Relaxed surfaces of MnPdTeO6 (P-31c)

Miller indices refer to the conventional cell with roughly a = 5.2 Å, c = 9.4 Å. A slab's termination, or an adsorbate's site, needn't be the most stable one. Unless it was free, the lattice is the bulk crystal's, which may come from another functional.

A (0001) slab (8 Mn, 48 O, 8 Pd and 8 Te atoms), relaxed in r2SCAN:
72
Lattice="5.1123 0 0 0 8.8631 0 0 0 32.5124" pbc="T T F"
Mn 2.56 4.435 8.001
O 4.175 1.678 8.331
O 1.565 2.77 8.288
O 4.499 4.382 8.28
O 1.617 6.127 8.277
O 4.126 7.208 8.321
O 1.901 8.858 8.341
Pd 2.569 1.466 9.429
Pd 5.105 5.919 9.404
Te 2.568 7.443 9.395
Te 5.108 2.893 9.45
O 0.861 4.353 10.4
O 3.366 5.953 10.423
O 0.84 1.524 10.503
O 3.458 3 10.453
O 0.926 7.343 10.468
O 3.362 8.837 10.508
Mn 2.554 4.452 11.737
Mn 0.013 8.838 11.701
O 1.794 0.037 12.914
O 4.183 1.534 12.902
O 1.702 2.855 12.912
O 4.365 4.474 12.903
O 1.626 5.965 12.913
O 4.255 7.276 12.906
Te 2.564 1.474 13.974
Pd 0.007 2.951 13.975
Te 0.005 5.905 13.984
Pd 2.562 7.384 13.979
O 3.333 0.042 15.039
O 0.94 1.528 15.041
O 3.421 2.855 15.039
O 0.774 4.471 15.043
O 3.493 5.955 15.043
O 0.862 7.289 15.043
Mn 0.008 0.005 16.254
Mn 2.564 4.424 16.258
O 4.262 1.574 17.473
O 1.631 2.901 17.471
O 4.35 4.387 17.474
O 1.709 6.003 17.469
O 4.19 7.337 17.469
O 1.797 8.821 17.47
Pd 2.564 1.478 18.538
Te 0.007 2.955 18.538
Pd 0.009 5.908 18.534
Te 2.566 7.387 18.529
O 0.869 1.574 19.601
O 3.5 2.895 19.611
O 0.777 4.392 19.598
O 3.429 6.016 19.607
O 0.945 7.327 19.599
O 3.318 8.818 19.609
Mn 2.558 4.454 20.812
Mn 0.017 8.84 20.776
O 1.731 2.904 22.01
O 4.321 4.455 22.004
O 1.645 5.949 22.045
O 1.711 0.076 22.112
O 4.225 1.429 22.06
O 4.317 7.339 22.09
Te 2.575 1.536 23.062
Pd 0.002 2.963 23.084
Te 0.003 5.849 23.117
Pd 2.579 7.373 23.108
O 3.184 0.047 24.233
O 1.006 1.659 24.225
O 3.508 2.75 24.181
O 0.67 4.434 24.171
O 3.558 6.084 24.192
O 0.954 7.165 24.236
Mn 0.011 8.857 24.512

A (0001) slab (8 Mn, 48 O, 8 Pd and 8 Te atoms), relaxed in r2SCAN with the first 36 atoms held:
72
Lattice="5.1123 0 0 0 8.8631 0 0 0 31.2994" pbc="T T F"
O 4.257 1.578 11.699
O 1.627 2.902 11.698
O 4.351 4.391 11.7
O 1.7 6.009 11.699
O 4.183 7.333 11.698
O 1.795 8.823 11.7
Pd 2.56 1.479 12.764
Te 0.004 2.957 12.764
Pd 0.004 5.911 12.764
Te 2.56 7.389 12.764
O 0.864 1.578 13.829
O 3.493 2.902 13.83
O 0.77 4.391 13.828
O 3.42 6.009 13.829
O 0.937 7.333 13.83
O 3.326 8.823 13.828
Mn 0.006 0 15.043
Mn 2.562 4.432 15.043
O 1.797 0.04 16.258
O 4.186 1.53 16.256
O 1.703 2.854 16.258
O 4.353 4.472 16.258
O 1.63 5.961 16.256
O 4.259 7.286 16.258
Te 2.563 1.474 17.322
Pd 0.007 2.952 17.322
Te 0.007 5.906 17.322
Pd 2.563 7.384 17.322
O 3.329 0.04 18.387
O 0.94 1.53 18.388
O 3.423 2.854 18.387
O 0.773 4.472 18.387
O 3.496 5.961 18.388
O 0.867 7.286 18.387
Mn 0.008 0 19.601
Mn 2.564 4.432 19.601
O 4.111 1.484 7.333
O 4.406 4.234 7.349
O 1.555 5.916 7.333
O 1.85 8.665 7.349
O 1.516 2.58 7.352
O 4.072 7.011 7.352
Te 2.508 1.295 8.304
Te 5.064 5.726 8.304
Pd 5.037 2.772 8.441
Pd 2.481 7.203 8.441
O 0.818 1.252 9.509
O 3.273 2.75 9.462
O 0.775 4.346 9.479
O 3.374 5.684 9.509
O 0.716 7.182 9.462
O 3.331 8.778 9.479
Mn 2.523 4.314 10.447
Mn 5.08 8.745 10.447
O 4.431 1.47 20.883
O 4.225 4.333 20.909
O 1.874 5.902 20.883
O 1.669 8.764 20.908
O 1.635 3.033 20.969
O 4.191 7.464 20.968
Pd 2.49 1.448 21.939
Te 5.071 2.92 21.909
Pd 5.046 5.879 21.939
Te 2.515 7.352 21.909
O 3.481 2.787 23.052
O 0.53 4.369 23.102
O 0.925 7.219 23.051
O 3.086 8.8 23.102
Mn 5.039 0.015 23.25
O 0.755 1.757 23.228
Mn 2.483 4.447 23.249
O 3.311 6.189 23.228
